Relaxed structures from a DFT study of the etch step (*O)2Si(OH)2 + HF(g) + NH3(g) → (*O)2SiF(OH) + H2O(g) + NH3(g) (HF replacing OH, with NH3 as the proton's relay) on α-quartz SiO2(0001) with 9.7 geminal silanols per nm²

They can include metastable forms and reference structures, such as a clean host or a free molecule. Learned potentials proposed many of the starting structures, and made any amorphous part.

A slab (FH32NO84Si35), relaxed in r2SCAN+rVV10 with the first 56 atoms held:
153
Lattice="12.8783 0 0 -6.4392 11.153 0 0 0 27.5" pbc="T T F"
O 4.898 0.035 6
H 0.004 0.703 6.009
O 0.299 1.628 6
H 8.283 2.296 6.009
O 8.578 3.221 6
H 3.683 3.89 6.009
O 3.978 4.815 6
H -0.916 5.483 6.009
O -0.621 6.408 6
H 7.363 7.076 6.009
O 7.658 8.001 6
H 2.764 8.669 6.009
O 3.058 9.595 6
H -1.836 10.263 6.009
H 6.634 0.006 6.192
H 2.035 1.599 6.192
H 10.314 3.192 6.192
H 5.714 4.786 6.192
H 1.115 6.379 6.192
H -3.484 7.972 6.192
H 4.794 9.565 6.192
O 7.541 0.274 6.441
O 2.942 1.867 6.441
O -1.658 3.46 6.441
O 6.621 5.053 6.441
O 2.022 6.647 6.441
O -2.578 8.24 6.441
O 5.701 9.833 6.441
Si 4.106 0.968 7.098
Si -0.493 2.562 7.098
Si 7.786 4.155 7.098
Si 3.187 5.748 7.098
Si -1.413 7.341 7.098
Si 6.866 8.935 7.098
Si 2.267 10.528 7.098
O 9.677 0.513 7.697
O 5.077 2.107 7.697
O 0.478 3.7 7.697
O 8.757 5.293 7.697
O 4.157 6.887 7.697
O -0.442 8.48 7.697
O -5.042 10.073 7.697
O -0.869 1.538 8.291
O 7.41 3.131 8.291
O 2.81 4.724 8.291
O -1.789 6.317 8.291
O 6.49 7.911 8.291
O 1.891 9.504 8.291
O -2.709 11.097 8.291
Si 10.744 0.739 8.89
Si 6.144 2.333 8.89
Si 1.545 3.926 8.89
Si -3.054 5.519 8.89
Si 5.225 7.113 8.89
Si 0.625 8.706 8.89
Si -3.974 10.299 8.89
O 6.61 0.912 9.483
O 2.03 2.513 9.494
O 10.319 4.096 9.459
O 5.683 5.69 9.489
O 1.102 7.296 9.506
O -3.508 8.876 9.482
O 4.78 10.474 9.486
O 10.048 1.568 10.084
O 5.465 3.163 10.098
O 0.859 4.765 10.088
O 9.152 6.347 10.099
O 4.544 7.945 10.094
O -0.063 9.55 10.091
O -4.636 11.142 10.101
Si 1.762 1.483 10.71
Si 10.007 3.069 10.664
Si 5.408 4.657 10.702
Si 0.825 6.252 10.71
Si -3.773 7.844 10.696
Si 4.503 9.439 10.694
Si -0.094 11.043 10.706
O 8.54 3.313 11.283
O 4.916 0.127 11.423
O 0.299 1.695 11.367
O 3.952 4.844 11.375
O -0.632 6.465 11.377
O 7.643 8.034 11.358
O 3.051 9.643 11.369
O 7.504 0.131 11.806
O 2.892 1.724 11.845
O -1.758 3.28 11.813
O 6.54 4.904 11.83
O 1.958 6.462 11.846
O -2.633 8.092 11.816
O 5.645 9.669 11.815
Si 7.864 4.219 12.438
Si 4.193 1.059 12.536
Si -0.442 2.626 12.462
Si 3.243 5.751 12.513
Si -1.338 7.406 12.487
Si 6.936 8.968 12.472
Si 2.353 10.593 12.476
O 8.932 5.317 12.943
O 9.875 0.524 12.975
O 0.58 3.769 12.952
O 4.317 6.829 13.041
O -0.263 8.493 12.999
O -4.861 10.054 12.97
O 5.233 2.152 13.099
O 7.484 3.334 13.725
O 3.701 0.201 13.82
O -0.851 1.785 13.783
O 2.778 4.888 13.802
O -1.805 6.579 13.795
O 6.483 8.138 13.78
O 1.9 9.772 13.79
Si 10.782 0.875 14.271
Si 6.25 2.48 14.332
Si 1.45 4.099 14.278
Si -3.06 5.666 14.254
Si 5.252 7.223 14.304
Si 0.659 8.861 14.284
Si -3.963 10.406 14.271
O 6.994 1.191 14.973
H 1.632 1.89 14.981
O -2.321 4.416 14.971
O 6.021 6.008 15.038
O 1.413 7.625 15.001
O -3.216 9.17 14.995
O 5.095 10.772 14.971
O 1.898 2.813 15.136
H 6.557 0.35 15.21
H 10.154 3.546 15.157
O 0.574 5.111 15.226
H 0.994 6.75 15.163
H -3.621 8.293 15.162
H 4.686 9.902 15.156
H -5.898 11.041 15.214
O 1.495 0.098 15.285
H 8.907 1.55 15.286
O 9.862 1.754 15.296
H -0.379 4.911 15.259
H 5.673 5.111 15.251
H 7.93 6.357 15.256
O 8.887 6.556 15.261
H 3.38 7.966 15.285
O 4.337 8.149 15.3
H -1.22 9.563 15.286
O -0.266 9.751 15.299
O 5.505 3.417 15.422
H 5.182 2.966 16.252
H 1.958 2.432 17.201
H 2.123 0.827 17.379
F 4.792 2.103 17.46
H 3.739 1.914 17.618
N 2.413 1.72 17.766
H 2.094 1.787 18.724

A slab (FH32NO84Si35), relaxed in r2SCAN+rVV10 with the first 56 atoms held:
153
Lattice="12.8783 0 0 -6.4392 11.153 0 0 0 27.5" pbc="T T F"
O 4.898 0.035 6
H 0.004 0.703 6.009
O 0.299 1.628 6
H 8.283 2.296 6.009
O 8.578 3.221 6
H 3.683 3.89 6.009
O 3.978 4.815 6
H -0.916 5.483 6.009
O -0.621 6.408 6
H 7.363 7.076 6.009
O 7.658 8.001 6
H 2.764 8.669 6.009
O 3.058 9.595 6
H -1.836 10.263 6.009
H 6.634 0.006 6.192
H 2.035 1.599 6.192
H 10.314 3.192 6.192
H 5.714 4.786 6.192
H 1.115 6.379 6.192
H -3.484 7.972 6.192
H 4.794 9.565 6.192
O 7.541 0.274 6.441
O 2.942 1.867 6.441
O -1.658 3.46 6.441
O 6.621 5.053 6.441
O 2.022 6.647 6.441
O -2.578 8.24 6.441
O 5.701 9.833 6.441
Si 4.106 0.968 7.098
Si -0.493 2.562 7.098
Si 7.786 4.155 7.098
Si 3.187 5.748 7.098
Si -1.413 7.341 7.098
Si 6.866 8.935 7.098
Si 2.267 10.528 7.098
O 9.677 0.513 7.697
O 5.077 2.107 7.697
O 0.478 3.7 7.697
O 8.757 5.293 7.697
O 4.157 6.887 7.697
O -0.442 8.48 7.697
O -5.042 10.073 7.697
O -0.869 1.538 8.291
O 7.41 3.131 8.291
O 2.81 4.724 8.291
O -1.789 6.317 8.291
O 6.49 7.911 8.291
O 1.891 9.504 8.291
O -2.709 11.097 8.291
Si 10.744 0.739 8.89
Si 6.144 2.333 8.89
Si 1.545 3.926 8.89
Si -3.054 5.519 8.89
Si 5.225 7.113 8.89
Si 0.625 8.706 8.89
Si -3.974 10.299 8.89
O 6.603 0.91 9.489
O 2.023 2.516 9.506
O 10.291 4.096 9.482
O 5.699 5.694 9.486
O 1.091 7.285 9.482
O -3.49 8.886 9.494
O 4.801 10.469 9.459
O 10.071 1.567 10.099
O 5.464 3.166 10.094
O 0.857 4.77 10.092
O 9.161 6.361 10.101
O 4.53 7.942 10.084
O -0.054 9.536 10.098
O -4.66 11.138 10.088
Si 1.745 1.472 10.71
Si 10.025 3.064 10.696
Si 5.422 4.659 10.695
Si 0.827 6.263 10.705
Si -3.758 7.856 10.709
Si 4.488 9.442 10.665
Si -0.112 11.03 10.702
O 3.022 9.686 11.284
O 4.871 0.064 11.376
O 0.288 1.686 11.376
O 8.564 3.255 11.359
O 3.97 4.863 11.37
O -0.603 6.5 11.42
O 7.657 8.067 11.367
O 7.46 0.125 11.83
O 2.878 1.681 11.846
O -1.713 3.313 11.816
O 6.564 4.889 11.816
O 1.986 6.505 11.805
O -2.628 8.096 11.844
O 5.601 9.654 11.815
Si 2.345 10.592 12.438
Si 4.163 0.97 12.514
Si -0.417 2.628 12.486
Si 7.856 4.189 12.472
Si 3.272 5.814 12.477
Si -1.325 7.432 12.533
Si 6.917 8.998 12.463
O 9.851 0.538 12.943
O 5.237 2.049 13.041
O 0.657 3.715 12.999
O 8.936 5.277 12.97
O 4.357 6.896 12.977
O -4.937 10.138 12.954
O -0.285 8.526 13.093
O 1.964 9.708 13.725
O 3.697 0.108 13.803
O -0.885 1.799 13.794
O 7.403 3.358 13.78
O 2.818 4.995 13.791
O -1.817 6.576 13.818
O 6.508 8.158 13.784
Si 10.739 0.887 14.254
Si 6.172 2.445 14.304
Si 1.577 4.083 14.285
Si -3.041 5.626 14.269
Si 5.262 7.249 14.273
Si 0.728 8.854 14.329
Si -4.071 10.475 14.281
O 6.939 1.23 15.039
O 2.333 2.848 15
O -2.291 4.386 14.985
O 6.015 5.995 14.977
O 1.47 7.565 14.972
H -3.878 8.266 14.985
O 5.04 10.79 14.969
O -3.628 9.192 15.149
O 1.491 0.336 15.223
H 6.59 0.331 15.247
H 1.915 1.973 15.164
H 10.181 3.511 15.157
H 5.606 5.123 15.159
H 7.907 6.263 15.216
H 1.033 6.723 15.207
H 4.637 9.92 15.157
H 0.537 0.14 15.252
H 8.852 1.578 15.257
O 9.808 1.776 15.261
H 4.299 3.189 15.283
O 5.256 3.371 15.298
H -0.303 4.781 15.283
O 0.651 4.971 15.299
O 8.861 6.47 15.288
H 3.386 7.926 15.287
O 4.341 8.128 15.296
O -0.022 9.79 15.416
H -0.336 9.344 16.253
H -3.54 8.794 17.176
H -3.386 7.199 17.44
F -0.715 8.497 17.472
H -1.768 8.3 17.633
N -3.092 8.108 17.781
H -3.414 8.227 18.733

A slab (FH32NO84Si35), relaxed in r2SCAN+rVV10 with the first 56 atoms held:
153
Lattice="12.8783 0 0 -6.4392 11.153 0 0 0 27.5" pbc="T T F"
O 4.898 0.035 6
H 0.004 0.703 6.009
O 0.299 1.628 6
H 8.283 2.296 6.009
O 8.578 3.221 6
H 3.683 3.89 6.009
O 3.978 4.815 6
H -0.916 5.483 6.009
O -0.621 6.408 6
H 7.363 7.076 6.009
O 7.658 8.001 6
H 2.764 8.669 6.009
O 3.058 9.595 6
H -1.836 10.263 6.009
H 6.634 0.006 6.192
H 2.035 1.599 6.192
H 10.314 3.192 6.192
H 5.714 4.786 6.192
H 1.115 6.379 6.192
H -3.484 7.972 6.192
H 4.794 9.565 6.192
O 7.541 0.274 6.441
O 2.942 1.867 6.441
O -1.658 3.46 6.441
O 6.621 5.053 6.441
O 2.022 6.647 6.441
O -2.578 8.24 6.441
O 5.701 9.833 6.441
Si 4.106 0.968 7.098
Si -0.493 2.562 7.098
Si 7.786 4.155 7.098
Si 3.187 5.748 7.098
Si -1.413 7.341 7.098
Si 6.866 8.935 7.098
Si 2.267 10.528 7.098
O 9.677 0.513 7.697
O 5.077 2.107 7.697
O 0.478 3.7 7.697
O 8.757 5.293 7.697
O 4.157 6.887 7.697
O -0.442 8.48 7.697
O -5.042 10.073 7.697
O -0.869 1.538 8.291
O 7.41 3.131 8.291
O 2.81 4.724 8.291
O -1.789 6.317 8.291
O 6.49 7.911 8.291
O 1.891 9.504 8.291
O -2.709 11.097 8.291
Si 10.744 0.739 8.89
Si 6.144 2.333 8.89
Si 1.545 3.926 8.89
Si -3.054 5.519 8.89
Si 5.225 7.113 8.89
Si 0.625 8.706 8.89
Si -3.974 10.299 8.89
O 6.609 0.912 9.485
O 2.028 2.513 9.493
O 10.317 4.098 9.465
O 5.69 5.69 9.483
O 1.1 7.292 9.498
O -3.507 8.877 9.486
O 4.776 10.472 9.485
O 10.056 1.571 10.088
O 5.467 3.164 10.098
O 0.859 4.764 10.089
O 9.15 6.347 10.099
O 4.54 7.943 10.093
O -0.061 9.548 10.093
O -4.639 11.142 10.1
Si 1.765 1.483 10.71
Si 10.019 3.07 10.673
Si 5.412 4.66 10.696
Si 0.824 6.253 10.706
Si -3.776 7.843 10.698
Si 4.495 9.437 10.693
Si -0.095 11.041 10.707
O 8.555 3.306 11.304
O 4.914 0.118 11.421
O 0.307 1.695 11.377
O 3.957 4.856 11.366
O -0.631 6.47 11.376
O 7.639 8.032 11.357
O 3.044 9.641 11.367
O 7.501 0.127 11.811
O 2.902 1.723 11.837
O -1.738 3.289 11.815
O 6.548 4.907 11.821
O 1.961 6.473 11.835
O -2.641 8.087 11.825
O 5.635 9.664 11.817
Si 7.867 4.225 12.441
Si 4.19 1.046 12.537
Si -0.424 2.633 12.473
Si 3.251 5.77 12.499
Si -1.338 7.407 12.488
Si 6.929 8.966 12.467
Si 2.347 10.587 12.48
O 8.935 5.324 12.946
O 9.87 0.52 12.976
O 0.602 3.766 12.972
O 4.327 6.857 13.012
O -0.273 8.502 13.005
O -4.87 10.056 12.963
O 5.238 2.131 13.102
O 7.472 3.361 13.739
O 3.694 0.175 13.809
O -0.854 1.79 13.788
O 2.803 4.923 13.798
O -1.796 6.576 13.799
O 6.487 8.142 13.785
O 1.903 9.755 13.791
Si 10.775 0.882 14.268
Si 6.259 2.466 14.324
Si 1.518 4.067 14.283
Si -3.052 5.665 14.256
Si 5.245 7.234 14.29
Si 0.662 8.843 14.289
Si -3.989 10.417 14.269
O 7.046 1.181 14.927
O 2.117 2.776 15.019
O -2.33 4.413 14.981
O 6.005 6.009 15.022
O 1.428 7.593 14.972
O -3.272 9.185 15.042
O 5.084 10.779 14.973
H 1.685 1.914 15.124
H -3.657 8.286 15.135
H 4.674 9.907 15.149
H 10.145 3.539 15.153
H 5.633 5.129 15.247
H 7.936 6.361 15.245
H 1.017 6.721 15.159
H -5.939 11.064 15.176
O 1.456 0.098 15.282
H 6.572 0.417 15.301
H 8.895 1.555 15.266
O 9.85 1.761 15.288
H -0.329 4.841 15.276
O 0.625 5.031 15.269
O 8.89 6.565 15.256
H 3.368 7.961 15.266
O 4.325 8.149 15.291
H -1.213 9.581 15.252
O -0.253 9.695 15.341
O 5.507 3.389 15.434
H 4.954 2.863 16.042
F 4.747 1.236 16.718
H 4.051 0.602 17.169
H -4.211 11.013 17.23
H -3.059 9.906 17.564
N -3.334 10.868 17.725
H -3.481 11.002 18.717

A slab (FH32NO84Si35), relaxed in r2SCAN+rVV10 with the first 56 atoms held:
153
Lattice="12.8783 0 0 -6.4392 11.153 0 0 0 27.5" pbc="T T F"
O 4.898 0.035 6
H 0.004 0.703 6.009
O 0.299 1.628 6
H 8.283 2.296 6.009
O 8.578 3.221 6
H 3.683 3.89 6.009
O 3.978 4.815 6
H -0.916 5.483 6.009
O -0.621 6.408 6
H 7.363 7.076 6.009
O 7.658 8.001 6
H 2.764 8.669 6.009
O 3.058 9.595 6
H -1.836 10.263 6.009
H 6.634 0.006 6.192
H 2.035 1.599 6.192
H 10.314 3.192 6.192
H 5.714 4.786 6.192
H 1.115 6.379 6.192
H -3.484 7.972 6.192
H 4.794 9.565 6.192
O 7.541 0.274 6.441
O 2.942 1.867 6.441
O -1.658 3.46 6.441
O 6.621 5.053 6.441
O 2.022 6.647 6.441
O -2.578 8.24 6.441
O 5.701 9.833 6.441
Si 4.106 0.968 7.098
Si -0.493 2.562 7.098
Si 7.786 4.155 7.098
Si 3.187 5.748 7.098
Si -1.413 7.341 7.098
Si 6.866 8.935 7.098
Si 2.267 10.528 7.098
O 9.677 0.513 7.697
O 5.077 2.107 7.697
O 0.478 3.7 7.697
O 8.757 5.293 7.697
O 4.157 6.887 7.697
O -0.442 8.48 7.697
O -5.042 10.073 7.697
O -0.869 1.538 8.291
O 7.41 3.131 8.291
O 2.81 4.724 8.291
O -1.789 6.317 8.291
O 6.49 7.911 8.291
O 1.891 9.504 8.291
O -2.709 11.097 8.291
Si 10.744 0.739 8.89
Si 6.144 2.333 8.89
Si 1.545 3.926 8.89
Si -3.054 5.519 8.89
Si 5.225 7.113 8.89
Si 0.625 8.706 8.89
Si -3.974 10.299 8.89
O 6.665 0.916 9.455
O 2.014 2.507 9.488
O 10.3 4.107 9.501
O 5.687 5.684 9.474
O 1.079 7.289 9.51
O -3.483 8.887 9.488
O 4.78 10.472 9.484
O 10.056 1.571 10.089
O 5.471 3.155 10.103
O 0.857 4.763 10.093
O 9.127 6.37 10.085
O 4.557 7.947 10.102
O -0.061 9.54 10.086
O -4.66 11.133 10.091
Si 1.729 1.472 10.699
Si 10.009 3.06 10.697
Si 5.417 4.656 10.687
Si 0.81 6.249 10.718
Si -3.778 7.864 10.705
Si 4.499 9.445 10.699
Si -0.106 11.043 10.657
O 4.855 0.146 11.231
O 0.258 1.678 11.337
O 8.54 3.26 11.339
O 3.026 9.649 11.338
O 3.959 4.845 11.354
O -0.622 6.451 11.44
O 7.667 8.149 11.393
O 7.429 0.09 11.831
O 2.852 1.719 11.834
O -1.748 3.275 11.842
O 6.556 4.911 11.809
O 1.961 6.47 11.836
O -2.64 8.054 11.838
O 5.608 9.699 11.847
Si 4.149 0.965 12.431
Si -0.443 2.577 12.481
Si 7.845 4.197 12.457
Si 3.255 5.764 12.479
Si -1.371 7.367 12.548
Si 6.953 9.097 12.511
Si 2.304 10.561 12.461
O 9.79 0.525 12.968
O 5.217 2.036 13.012
O 0.631 3.661 13.001
O 8.942 5.26 12.977
O 4.329 6.852 12.988
O -0.343 8.479 13.103
O -4.935 10.194 13.106
O -2.682 11.131 13.616
O -0.876 1.7 13.772
O 7.378 3.364 13.758
O 2.816 4.911 13.782
O -1.848 6.523 13.846
O 6.505 8.134 13.764
O 1.894 9.698 13.765
Si 5.267 7.219 14.249
H -4.263 8.124 14.209
Si 10.724 0.831 14.253
Si 6.152 2.437 14.266
Si 1.562 4.014 14.277
Si -3.012 5.492 14.296
Si 0.634 8.853 14.335
Si -3.853 10.369 14.463
O -3.695 8.705 14.724
O -2.135 4.244 14.848
H 0.56 0 15.008
O 6.95 1.244 15.012
O 2.295 2.755 14.992
O 6.001 5.968 14.982
O 4.979 10.71 14.958
H 10.32 3.407 15.136
H 5.583 5.093 15.13
O 1.365 7.599 15.06
H 4.575 9.833 15.107
H 6.598 0.348 15.204
H 1.867 1.909 15.223
H -0.305 4.721 15.238
H 0.968 6.716 15.194
H 8.872 1.595 15.257
O 9.837 1.737 15.291
H 4.284 3.145 15.269
O 5.235 3.352 15.274
O 0.65 4.919 15.291
H 7.92 5.95 15.282
H 3.386 7.895 15.268
O 4.34 8.089 15.29
O 1.45 0.042 15.392
O -0.164 9.818 15.382
H -1.138 9.853 15.447
O 8.873 6.053 15.463
F -2.802 10.47 15.857
H -4.085 8.54 16.174
H -4.866 9.738 17.032
N -4.482 8.794 17.162
H 7.684 8.136 17.46
H -3.721 8.832 17.83

A slab (FH27O83Si35), relaxed in r2SCAN+rVV10 with the first 56 atoms held:
146
Lattice="12.8783 0 0 -6.4392 11.153 0 0 0 27.5" pbc="T T F"
O 4.898 0.035 6
H 0.004 0.703 6.009
O 0.299 1.628 6
H 8.283 2.296 6.009
O 8.578 3.221 6
H 3.683 3.89 6.009
O 3.978 4.815 6
H -0.916 5.483 6.009
O -0.621 6.408 6
H 7.363 7.076 6.009
O 7.658 8.001 6
H 2.764 8.669 6.009
O 3.058 9.595 6
H -1.836 10.263 6.009
H 6.634 0.006 6.192
H 2.035 1.599 6.192
H 10.314 3.192 6.192
H 5.714 4.786 6.192
H 1.115 6.379 6.192
H -3.484 7.972 6.192
H 4.794 9.565 6.192
O 7.541 0.274 6.441
O 2.942 1.867 6.441
O -1.658 3.46 6.441
O 6.621 5.053 6.441
O 2.022 6.647 6.441
O -2.578 8.24 6.441
O 5.701 9.833 6.441
Si 4.106 0.968 7.098
Si -0.493 2.562 7.098
Si 7.786 4.155 7.098
Si 3.187 5.748 7.098
Si -1.413 7.341 7.098
Si 6.866 8.935 7.098
Si 2.267 10.528 7.098
O 9.677 0.513 7.697
O 5.077 2.107 7.697
O 0.478 3.7 7.697
O 8.757 5.293 7.697
O 4.157 6.887 7.697
O -0.442 8.48 7.697
O -5.042 10.073 7.697
O -0.869 1.538 8.291
O 7.41 3.131 8.291
O 2.81 4.724 8.291
O -1.789 6.317 8.291
O 6.49 7.911 8.291
O 1.891 9.504 8.291
O -2.709 11.097 8.291
Si 10.744 0.739 8.89
Si 6.144 2.333 8.89
Si 1.545 3.926 8.89
Si -3.054 5.519 8.89
Si 5.225 7.113 8.89
Si 0.625 8.706 8.89
Si -3.974 10.299 8.89
O 6.615 0.914 9.489
O 2.027 2.51 9.489
O 10.296 4.098 9.481
O 5.702 5.693 9.48
O 1.081 7.284 9.493
O -3.499 8.879 9.482
O 4.778 10.469 9.477
O 10.066 1.573 10.096
O 5.472 3.169 10.098
O 0.86 4.762 10.094
O 9.151 6.355 10.097
O 4.537 7.943 10.091
O -0.049 9.543 10.097
O -4.649 11.135 10.095
Si 1.753 1.476 10.698
Si 10.032 3.069 10.699
Si 5.439 4.666 10.698
Si 0.819 6.252 10.709
Si -3.766 7.85 10.699
Si 4.496 9.439 10.688
Si -0.089 11.035 10.703
O 4.898 0.082 11.383
O 0.3 1.681 11.368
O 8.585 3.281 11.382
O 3.988 4.875 11.376
O -0.621 6.458 11.415
O 7.657 8.062 11.367
O 3.043 9.655 11.354
O 7.488 0.122 11.827
O 2.893 1.703 11.826
O -1.695 3.305 11.807
O 6.586 4.91 11.81
O 1.975 6.492 11.814
O -2.624 8.096 11.816
O 5.632 9.669 11.812
Si 4.191 1.022 12.49
Si -0.402 2.624 12.479
Si 7.883 4.235 12.488
Si 3.277 5.819 12.48
Si -1.345 7.404 12.513
Si 6.931 8.989 12.472
Si 2.353 10.59 12.479
O 9.867 0.523 12.989
O 5.258 2.103 13.015
O 0.681 3.709 12.976
O 8.956 5.324 12.993
O 4.334 6.925 12.983
O -0.28 8.509 13.022
O -4.897 10.119 12.957
O 3.72 0.173 13.796
O -0.842 1.779 13.783
O 7.418 3.4 13.791
O 2.834 4.986 13.792
O -1.824 6.619 13.838
O 6.503 8.164 13.788
O 1.917 9.745 13.786
Si 10.789 0.874 14.277
Si 6.184 2.488 14.293
Si 1.58 4.086 14.273
Si -3.003 5.605 14.312
Si 5.253 7.262 14.28
Si 0.678 8.839 14.286
Si -4.031 10.512 14.251
O -2.116 4.342 14.832
O 6.948 1.248 15.001
O 2.322 2.842 14.998
O 5.971 6.001 14.981
O 1.406 7.578 14.983
F -3.461 9.228 14.983
O 5.108 10.778 14.975
H 6.55 0.382 15.206
H 1.883 1.997 15.214
H 10.34 3.524 15.157
H -0.317 4.778 15.221
H 5.56 5.137 15.179
H 0.996 6.706 15.162
H 4.699 9.911 15.179
H 0.555 0.024 15.291
O 1.51 0.234 15.28
H 8.923 1.596 15.293
O 9.883 1.757 15.307
H 4.295 3.177 15.285
O 5.25 3.369 15.304
O 0.64 4.98 15.265
H 7.996 6.241 15.349
H 3.388 7.968 15.297
O 4.34 8.17 15.291
O -0.186 9.762 15.334
O 8.953 6.199 15.489
H -1.111 9.52 15.456

A slab (FH32NO84Si35), relaxed in r2SCAN+rVV10 with the first 56 atoms held:
153
Lattice="12.8783 0 0 -6.4392 11.153 0 0 0 27.5" pbc="T T F"
O 4.898 0.035 6
H 0.004 0.703 6.009
O 0.299 1.628 6
H 8.283 2.296 6.009
O 8.578 3.221 6
H 3.683 3.89 6.009
O 3.978 4.815 6
H -0.916 5.483 6.009
O -0.621 6.408 6
H 7.363 7.076 6.009
O 7.658 8.001 6
H 2.764 8.669 6.009
O 3.058 9.595 6
H -1.836 10.263 6.009
H 6.634 0.006 6.192
H 2.035 1.599 6.192
H 10.314 3.192 6.192
H 5.714 4.786 6.192
H 1.115 6.379 6.192
H -3.484 7.972 6.192
H 4.794 9.565 6.192
O 7.541 0.274 6.441
O 2.942 1.867 6.441
O -1.658 3.46 6.441
O 6.621 5.053 6.441
O 2.022 6.647 6.441
O -2.578 8.24 6.441
O 5.701 9.833 6.441
Si 4.106 0.968 7.098
Si -0.493 2.562 7.098
Si 7.786 4.155 7.098
Si 3.187 5.748 7.098
Si -1.413 7.341 7.098
Si 6.866 8.935 7.098
Si 2.267 10.528 7.098
O 9.677 0.513 7.697
O 5.077 2.107 7.697
O 0.478 3.7 7.697
O 8.757 5.293 7.697
O 4.157 6.887 7.697
O -0.442 8.48 7.697
O -5.042 10.073 7.697
O -0.869 1.538 8.291
O 7.41 3.131 8.291
O 2.81 4.724 8.291
O -1.789 6.317 8.291
O 6.49 7.911 8.291
O 1.891 9.504 8.291
O -2.709 11.097 8.291
Si 10.744 0.739 8.89
Si 6.144 2.333 8.89
Si 1.545 3.926 8.89
Si -3.054 5.519 8.89
Si 5.225 7.113 8.89
Si 0.625 8.706 8.89
Si -3.974 10.299 8.89
O 6.609 0.911 9.483
O 2.03 2.513 9.493
O 10.319 4.096 9.46
O 5.684 5.69 9.488
O 1.102 7.295 9.505
O -3.507 8.876 9.483
O 4.779 10.474 9.485
O 10.049 1.568 10.085
O 5.466 3.164 10.098
O 0.859 4.765 10.088
O 9.151 6.347 10.099
O 4.544 7.945 10.094
O -0.063 9.55 10.092
O -4.637 11.141 10.101
Si 1.762 1.483 10.709
Si 10.008 3.069 10.665
Si 5.408 4.658 10.701
Si 0.825 6.252 10.71
Si -3.773 7.844 10.696
Si 4.501 9.439 10.694
Si -0.094 11.043 10.706
O 8.542 3.312 11.286
O 4.915 0.125 11.424
O 0.299 1.695 11.367
O 3.952 4.846 11.374
O -0.632 6.466 11.377
O 7.643 8.035 11.358
O 3.05 9.642 11.369
O 7.504 0.131 11.806
O 2.893 1.723 11.844
O -1.757 3.281 11.815
O 6.541 4.905 11.829
O 1.958 6.464 11.845
O -2.634 8.091 11.818
O 5.643 9.669 11.815
Si 7.864 4.218 12.439
Si 4.193 1.058 12.536
Si -0.44 2.626 12.463
Si 3.244 5.753 12.512
Si -1.338 7.406 12.488
Si 6.935 8.969 12.47
Si 2.352 10.593 12.476
O 8.932 5.317 12.944
O 9.875 0.523 12.975
O 0.582 3.768 12.955
O 4.318 6.834 13.037
O -0.265 8.494 13.001
O -4.862 10.057 12.968
O 5.234 2.15 13.097
O 7.482 3.336 13.727
O 3.699 0.203 13.821
O -0.85 1.784 13.783
O 2.781 4.892 13.801
O -1.803 6.576 13.795
O 6.484 8.139 13.78
O 1.899 9.772 13.791
Si 10.782 0.875 14.27
Si 6.247 2.481 14.332
Si 1.457 4.097 14.279
Si -3.058 5.664 14.255
Si 5.252 7.225 14.302
Si 0.658 8.861 14.285
Si -3.964 10.404 14.269
O 6.993 1.192 14.972
H 1.633 1.892 14.989
O -2.321 4.414 14.971
O 6.019 6.009 15.035
O 1.413 7.624 15
O -3.214 9.166 14.988
O 5.095 10.772 14.971
O 1.918 2.812 15.13
H 6.556 0.351 15.21
H 10.154 3.543 15.155
O 0.579 5.106 15.229
H 5.67 5.112 15.248
H 0.996 6.749 15.163
H -3.62 8.29 15.158
H 4.685 9.9 15.154
H -5.901 11.033 15.212
O 1.492 0.088 15.288
H 8.907 1.551 15.282
O 9.862 1.753 15.295
H -0.374 4.907 15.259
H 7.933 6.357 15.257
O 8.889 6.555 15.262
H 3.379 7.967 15.282
O 4.337 8.15 15.298
H -1.219 9.562 15.287
O -0.265 9.75 15.302
O 5.502 3.417 15.42
H 5.158 2.963 16.24
H 2.075 0.849 17.282
H 1.911 2.463 17.299
F 4.755 2.083 17.435
H 3.706 1.892 17.6
N 2.379 1.69 17.764
H 2.086 1.645 18.731
